Relaxed structures from a DFT study of SiCl4 adsorbed on fluorinated monoclinic HfO2(-111), with 18.3 F per nm²

They can include metastable forms and reference structures, such as a clean host or a free molecule. Learned potentials proposed many of the starting structures, and made any amorphous part.

A slab (Cl4F48Hf36O48Si), relaxed in r2SCAN+rVV10 with the first 48 atoms held:
137
Lattice="11.8704 0 0 -4.9449 11.0328 0 0 0 32" pbc="T T F"
F 9.338 1.95 5.002
F 3.736 5.632 5
F -1.868 9.308 5
F 0.893 5.012 5.549
F 6.496 1.331 5.55
F 7.156 8.689 5.55
F 2.478 2.905 5.79
F 8.741 6.584 5.793
F 3.136 10.257 5.793
F -0.059 2.375 5.91
F 6.208 6.051 5.912
F 0.603 9.726 5.913
F 7.902 3.656 6.112
F 2.297 7.333 6.113
F -3.308 11.009 6.113
F 10.588 0.273 6.436
F 4.982 3.952 6.436
F -0.624 7.63 6.437
O 4.238 0.622 6.831
Hf 9.644 2.478 6.787
O -1.368 4.301 6.831
Hf 4.039 6.155 6.787
O 4.898 7.978 6.832
Hf -1.566 9.832 6.787
Hf 6.326 0.195 7.047
Hf 0.721 3.875 7.045
Hf 6.986 7.552 7.046
Hf 3.796 2.488 7.232
Hf -1.809 6.166 7.234
Hf 4.457 9.844 7.234
F 8.348 0.873 7.5
F 2.743 4.551 7.499
F -2.862 8.229 7.502
Hf 0.484 0.349 7.714
Hf 6.749 4.027 7.713
Hf 1.143 7.705 7.713
F 1.806 2.053 7.871
O 5.873 2.157 7.941
F 8.072 5.729 7.873
O 0.267 5.835 7.941
F 2.467 9.407 7.875
O 6.533 9.512 7.942
O -0.677 2.062 8.205
O 5.588 5.74 8.205
O -0.017 9.419 8.206
O 8.494 3.226 8.455
O 2.889 6.904 8.455
O -2.716 10.583 8.455
O 3.811 2.912 9.171
O -1.794 6.592 9.171
O 4.472 10.268 9.173
O 6.603 0.204 9.483
O 0.995 3.879 9.478
O 7.261 7.558 9.479
O 0.211 0.251 9.816
O 6.477 3.927 9.816
O 0.87 7.606 9.815
Hf 5.502 1.973 10.09
Hf -0.102 5.65 10.089
Hf 6.165 9.326 10.09
O 4.211 0.42 10.268
Hf -0.293 2.311 10.298
O -1.396 4.097 10.266
Hf 5.972 5.988 10.296
O 4.871 7.774 10.271
Hf 0.369 9.666 10.299
O 9.63 1.684 10.537
Hf 8.531 3.471 10.512
O 4.025 5.361 10.532
Hf 2.923 7.147 10.513
O -1.578 9.04 10.537
Hf -2.68 10.826 10.515
Hf 8.345 0.127 10.718
Hf 2.737 3.809 10.716
Hf -2.867 7.487 10.715
O 1.76 1.852 10.988
O 8.024 5.53 10.984
O 2.421 9.202 10.988
O 7.245 1.902 11.341
O 1.637 5.58 11.331
O -3.965 9.258 11.331
O 4.431 2.868 11.638
O -1.176 6.538 11.638
O 5.093 10.215 11.644
O -0.259 2.565 12.351
O 5.996 6.222 12.351
O 0.4 9.911 12.352
O 2.652 0.053 12.607
O 8.912 3.732 12.605
O 3.307 7.396 12.609
F 0.17 0.058 12.928
O 2.366 3.623 12.858
F 6.435 3.727 12.942
O -3.24 7.297 12.854
F 0.827 7.403 12.938
O 3.028 10.966 12.85
Hf 1.49 1.761 13.087
Hf 7.753 5.439 13.082
Hf 2.15 9.109 13.089
F 5.487 1.221 13.307
F -0.112 4.896 13.319
F 6.159 8.558 13.306
Hf 4.443 3.285 13.578
Hf -1.164 6.959 13.576
Hf 5.111 10.636 13.578
Hf 7.523 1.899 13.731
Hf 1.914 5.579 13.763
Hf -3.69 9.253 13.766
O 9.609 1.475 13.922
Hf -1.414 3.301 14.035
O 4.001 5.153 13.976
Hf 4.854 6.977 14.037
O -1.599 8.83 13.958
Hf -0.749 10.656 14.036
F 3.245 1.833 14.383
F -2.36 5.502 14.38
F 3.919 9.176 14.373
F 0.326 2.107 14.692
F 6.603 5.801 14.691
F 0.985 9.462 14.688
F 8.325 3.358 14.91
F 2.705 7.068 14.912
F -2.879 10.736 14.912
F 5.767 2.868 15.015
F 0.165 6.546 15.016
F 6.481 10.19 14.988
F 7.329 0.734 15.21
F 1.745 4.431 15.254
F 8.038 8.091 15.251
F 4.523 0.155 15.818
F -1.088 3.829 15.817
F 5.171 7.505 15.82
Cl 9.86 0.736 17.2
Cl 2.617 9.41 17.508
Cl 6.818 1.531 18.249
Si 8.248 0.112 18.282
Cl 3.91 10.837 20.184

A slab (Cl4F48Hf36O48Si), relaxed in r2SCAN+rVV10 with the first 48 atoms held:
137
Lattice="11.8704 0 0 -4.9449 11.0328 0 0 0 32" pbc="T T F"
F 9.338 1.95 5.002
F 3.736 5.632 5
F -1.868 9.308 5
F 0.893 5.012 5.549
F 6.496 1.331 5.55
F 7.156 8.689 5.55
F 2.478 2.905 5.79
F 8.741 6.584 5.793
F 3.136 10.257 5.793
F -0.059 2.375 5.91
F 6.208 6.051 5.912
F 0.603 9.726 5.913
F 7.902 3.656 6.112
F 2.297 7.333 6.113
F -3.308 11.009 6.113
F 10.588 0.273 6.436
F 4.982 3.952 6.436
F -0.624 7.63 6.437
O 4.238 0.622 6.831
Hf 9.644 2.478 6.787
O -1.368 4.301 6.831
Hf 4.039 6.155 6.787
O 4.898 7.978 6.832
Hf -1.566 9.832 6.787
Hf 6.326 0.195 7.047
Hf 0.721 3.875 7.045
Hf 6.986 7.552 7.046
Hf 3.796 2.488 7.232
Hf -1.809 6.166 7.234
Hf 4.457 9.844 7.234
F 8.348 0.873 7.5
F 2.743 4.551 7.499
F -2.862 8.229 7.502
Hf 0.484 0.349 7.714
Hf 6.749 4.027 7.713
Hf 1.143 7.705 7.713
F 1.806 2.053 7.871
O 5.873 2.157 7.941
F 8.072 5.729 7.873
O 0.267 5.835 7.941
F 2.467 9.407 7.875
O 6.533 9.512 7.942
O -0.677 2.062 8.205
O 5.588 5.74 8.205
O -0.017 9.419 8.206
O 8.494 3.226 8.455
O 2.889 6.904 8.455
O -2.716 10.583 8.455
O 3.811 2.912 9.173
O -1.794 6.59 9.172
O 4.473 10.271 9.171
O 6.601 0.204 9.478
O 0.998 3.881 9.482
O 7.261 7.557 9.478
O 0.211 0.251 9.816
O 6.476 3.928 9.816
O 0.871 7.604 9.816
Hf 5.504 1.972 10.09
Hf -0.103 5.65 10.09
Hf 6.164 9.327 10.089
O 4.211 0.419 10.271
Hf -0.291 2.311 10.299
O -1.394 4.097 10.269
Hf 5.972 5.989 10.296
O 4.869 7.775 10.263
Hf 0.367 9.666 10.296
O 9.633 1.684 10.537
Hf 8.53 3.47 10.514
O 4.025 5.361 10.535
Hf 2.926 7.148 10.512
O -1.58 9.039 10.533
Hf -2.681 10.825 10.514
Hf 8.344 0.131 10.714
Hf 2.739 3.805 10.719
Hf -2.868 7.488 10.716
O 1.761 1.849 10.989
O 8.027 5.529 10.986
O 2.419 9.208 10.983
O 7.245 1.902 11.333
O 1.639 5.579 11.34
O -3.967 9.258 11.332
O 4.431 2.861 11.646
O -1.174 6.543 11.638
O 5.092 10.216 11.638
O 6.005 6.243 12.346
O -0.26 2.553 12.354
O 0.392 9.899 12.351
O 2.651 0.046 12.608
O 8.915 3.727 12.608
O 3.309 7.411 12.604
F 0.169 0.047 12.942
O 2.366 3.612 12.857
F 6.435 3.737 12.925
O -3.24 7.301 12.857
F 0.831 7.404 12.942
O 3.028 10.973 12.851
Hf 1.49 1.755 13.091
Hf 7.755 5.439 13.08
Hf 2.149 9.115 13.082
F 5.498 1.204 13.306
F -0.118 4.897 13.312
F 6.154 8.571 13.319
Hf 4.452 3.281 13.581
Hf -1.164 6.961 13.578
Hf 5.103 10.634 13.575
Hf 1.916 5.576 13.739
Hf 7.525 1.896 13.759
Hf -3.692 9.254 13.768
O 4.003 5.153 13.922
O 9.617 1.471 13.957
Hf -1.41 3.3 14.04
Hf 4.852 6.978 14.037
O -1.604 8.83 13.974
Hf -0.75 10.653 14.034
F 3.258 1.824 14.381
F -2.364 5.509 14.382
F 3.906 9.179 14.381
F 0.336 2.119 14.695
F 6.589 5.792 14.68
F 0.998 9.476 14.691
F 8.337 3.37 14.914
F 2.721 7.041 14.91
F -2.898 10.745 14.91
F 5.833 2.836 14.984
F 0.16 6.549 15.017
F 6.433 10.216 15.016
F 7.381 0.729 15.242
F 1.728 4.432 15.232
F 8.015 8.102 15.258
F 4.513 0.146 15.819
F -1.09 3.835 15.82
F 5.177 7.505 15.819
Cl 4.067 4.305 17.151
Cl 7.257 5.046 17.689
Cl 6.175 1.951 18.125
Si 5.71 3.902 18.297
Cl 5.249 4.345 20.212

A slab (Cl4F48Hf36O48Si), relaxed in r2SCAN+rVV10 with the first 48 atoms held:
137
Lattice="11.8704 0 0 -4.9449 11.0328 0 0 0 32" pbc="T T F"
F 9.338 1.95 5.002
F 3.736 5.632 5
F -1.868 9.308 5
F 0.893 5.012 5.549
F 6.496 1.331 5.55
F 7.156 8.689 5.55
F 2.478 2.905 5.79
F 8.741 6.584 5.793
F 3.136 10.257 5.793
F -0.059 2.375 5.91
F 6.208 6.051 5.912
F 0.603 9.726 5.913
F 7.902 3.656 6.112
F 2.297 7.333 6.113
F -3.308 11.009 6.113
F 10.588 0.273 6.436
F 4.982 3.952 6.436
F -0.624 7.63 6.437
O 4.238 0.622 6.831
Hf 9.644 2.478 6.787
O -1.368 4.301 6.831
Hf 4.039 6.155 6.787
O 4.898 7.978 6.832
Hf -1.566 9.832 6.787
Hf 6.326 0.195 7.047
Hf 0.721 3.875 7.045
Hf 6.986 7.552 7.046
Hf 3.796 2.488 7.232
Hf -1.809 6.166 7.234
Hf 4.457 9.844 7.234
F 8.348 0.873 7.5
F 2.743 4.551 7.499
F -2.862 8.229 7.502
Hf 0.484 0.349 7.714
Hf 6.749 4.027 7.713
Hf 1.143 7.705 7.713
F 1.806 2.053 7.871
O 5.873 2.157 7.941
F 8.072 5.729 7.873
O 0.267 5.835 7.941
F 2.467 9.407 7.875
O 6.533 9.512 7.942
O -0.677 2.062 8.205
O 5.588 5.74 8.205
O -0.017 9.419 8.206
O 8.494 3.226 8.455
O 2.889 6.904 8.455
O -2.716 10.583 8.455
O 3.811 2.914 9.17
O -1.793 6.589 9.173
O 4.472 10.268 9.172
O 6.6 0.202 9.479
O 0.995 3.88 9.477
O 7.263 7.559 9.483
O 0.212 0.249 9.816
O 6.476 3.928 9.815
O 0.871 7.607 9.816
Hf 5.503 1.972 10.088
Hf -0.1 5.649 10.089
Hf 6.162 9.328 10.091
O 4.209 0.42 10.267
Hf -0.294 2.311 10.296
O -1.394 4.097 10.271
Hf 5.974 5.988 10.298
O 4.871 7.775 10.268
Hf 0.368 9.666 10.299
O 9.63 1.683 10.533
Hf 8.529 3.469 10.513
O 4.027 5.362 10.537
Hf 2.925 7.149 10.514
O -1.58 9.039 10.537
Hf -2.679 10.827 10.512
Hf 8.342 0.131 10.717
Hf 2.739 3.809 10.714
Hf -2.865 7.482 10.718
O 1.759 1.853 10.984
O 8.027 5.524 10.988
O 2.421 9.207 10.989
O 7.242 1.902 11.332
O 1.641 5.581 11.33
O -3.965 9.258 11.342
O 4.429 2.861 11.637
O -1.171 6.537 11.643
O 5.092 10.223 11.639
O -0.269 2.544 12.351
O 6.006 6.233 12.351
O 0.402 9.92 12.352
O 2.646 0.054 12.606
O 8.911 3.718 12.609
O 3.312 7.408 12.607
F 0.171 0.05 12.943
O 2.365 3.62 12.853
F 6.432 3.726 12.938
O -3.237 7.288 12.85
F 0.831 7.413 12.927
O 3.027 10.978 12.858
Hf 1.488 1.762 13.082
Hf 7.755 5.432 13.088
Hf 2.15 9.116 13.087
F 5.493 1.219 13.319
F -0.106 4.88 13.305
F 6.148 8.576 13.308
Hf 4.441 3.282 13.575
Hf -1.154 6.958 13.578
Hf 5.104 10.64 13.578
Hf -3.686 9.255 13.731
Hf 7.519 1.902 13.763
Hf 1.916 5.575 13.766
O -1.601 8.831 13.92
O 9.607 1.475 13.977
Hf -1.411 3.3 14.037
O 4.007 5.152 13.958
Hf 4.857 6.978 14.036
Hf -0.753 10.656 14.036
F 3.245 1.824 14.379
F -2.346 5.497 14.372
F 3.906 9.187 14.383
F 0.338 2.124 14.691
F 6.591 5.785 14.688
F 0.986 9.462 14.693
F 8.311 3.39 14.912
F 2.726 7.058 14.912
F -2.883 10.713 14.912
F 5.771 2.868 15.016
F 0.216 6.513 14.988
F 6.429 10.222 15.016
F 7.993 8.089 15.21
F 7.351 0.753 15.254
F 1.773 4.414 15.251
F 4.52 0.154 15.816
F -1.093 3.827 15.82
F 5.184 7.51 15.818
Cl -1.337 8.113 17.197
Cl 8.25 5.741 17.509
Cl 7.488 8.892 18.249
Si -2.945 7.481 18.282
Cl -2.333 7.178 20.183

A slab (Cl4F48Hf36O48Si), relaxed in r2SCAN+rVV10 with the first 48 atoms held:
137
Lattice="11.8704 0 0 -4.9449 11.0328 0 0 0 32" pbc="T T F"
F 9.338 1.95 5.002
F 3.736 5.632 5
F -1.868 9.308 5
F 0.893 5.012 5.549
F 6.496 1.331 5.55
F 7.156 8.689 5.55
F 2.478 2.905 5.79
F 8.741 6.584 5.793
F 3.136 10.257 5.793
F -0.059 2.375 5.91
F 6.208 6.051 5.912
F 0.603 9.726 5.913
F 7.902 3.656 6.112
F 2.297 7.333 6.113
F -3.308 11.009 6.113
F 10.588 0.273 6.436
F 4.982 3.952 6.436
F -0.624 7.63 6.437
O 4.238 0.622 6.831
Hf 9.644 2.478 6.787
O -1.368 4.301 6.831
Hf 4.039 6.155 6.787
O 4.898 7.978 6.832
Hf -1.566 9.832 6.787
Hf 6.326 0.195 7.047
Hf 0.721 3.875 7.045
Hf 6.986 7.552 7.046
Hf 3.796 2.488 7.232
Hf -1.809 6.166 7.234
Hf 4.457 9.844 7.234
F 8.348 0.873 7.5
F 2.743 4.551 7.499
F -2.862 8.229 7.502
Hf 0.484 0.349 7.714
Hf 6.749 4.027 7.713
Hf 1.143 7.705 7.713
F 1.806 2.053 7.871
O 5.873 2.157 7.941
F 8.072 5.729 7.873
O 0.267 5.835 7.941
F 2.467 9.407 7.875
O 6.533 9.512 7.942
O -0.677 2.062 8.205
O 5.588 5.74 8.205
O -0.017 9.419 8.206
O 8.494 3.226 8.455
O 2.889 6.904 8.455
O -2.716 10.583 8.455
O 3.81 2.913 9.17
O -1.794 6.592 9.171
O 4.472 10.267 9.174
O 6.603 0.204 9.483
O 0.994 3.88 9.478
O 7.261 7.558 9.479
O 0.211 0.251 9.817
O 6.476 3.927 9.815
O 0.87 7.606 9.815
Hf 5.501 1.973 10.09
Hf -0.102 5.65 10.089
Hf 6.165 9.326 10.091
O 4.21 0.42 10.268
Hf -0.293 2.311 10.298
O -1.397 4.098 10.265
Hf 5.971 5.988 10.296
O 4.871 7.774 10.271
Hf 0.368 9.666 10.299
O 9.63 1.684 10.537
Hf 8.531 3.472 10.511
O 4.024 5.362 10.532
Hf 2.923 7.148 10.513
O -1.578 9.04 10.537
Hf -2.681 10.827 10.515
Hf 8.344 0.127 10.718
Hf 2.736 3.809 10.715
Hf -2.867 7.487 10.715
O 1.759 1.853 10.988
O 8.023 5.53 10.984
O 2.42 9.202 10.988
O 7.245 1.903 11.341
O 1.637 5.581 11.332
O -3.965 9.258 11.334
O 4.43 2.869 11.636
O -1.176 6.538 11.638
O 5.092 10.214 11.645
O -0.26 2.567 12.351
O 5.995 6.221 12.352
O 0.401 9.913 12.352
O 2.65 0.054 12.607
O 8.91 3.731 12.606
O 3.308 7.399 12.608
O 3.027 10.966 12.849
F 0.168 0.061 12.924
O 2.365 3.625 12.856
F 6.434 3.728 12.939
O -3.241 7.296 12.852
F 0.825 7.404 12.937
Hf 1.488 1.762 13.086
Hf 7.751 5.439 13.082
Hf 2.149 9.11 13.09
F 5.485 1.225 13.305
F -0.115 4.896 13.32
F 6.156 8.557 13.305
Hf 4.441 3.286 13.576
Hf -1.166 6.959 13.575
Hf 5.109 10.635 13.58
Hf 7.523 1.902 13.726
Hf 1.912 5.58 13.762
Hf -3.689 9.254 13.761
O 9.608 1.476 13.92
Hf -1.415 3.301 14.038
O 3.998 5.154 13.975
Hf 4.852 6.978 14.038
O -1.598 8.831 13.953
Hf -0.749 10.658 14.035
F 3.243 1.834 14.382
F -2.362 5.502 14.381
F 3.915 9.179 14.38
F 0.325 2.109 14.692
F 6.602 5.801 14.692
F 0.984 9.461 14.69
F 8.324 3.356 14.912
F 2.701 7.07 14.908
F -2.876 10.734 14.911
F 5.765 2.874 15.014
F 0.162 6.547 15.017
F 6.488 10.19 14.983
F 7.322 0.736 15.203
F 8.04 8.091 15.245
F 1.742 4.431 15.252
F 4.524 0.161 15.816
F -1.092 3.827 15.821
F 5.167 7.505 15.822
Cl 9.853 0.578 17.163
Cl 2.237 9.735 17.71
Cl 7.008 2.002 18.1
Si 8.166 0.364 18.294
Cl 8.742 0.164 20.22
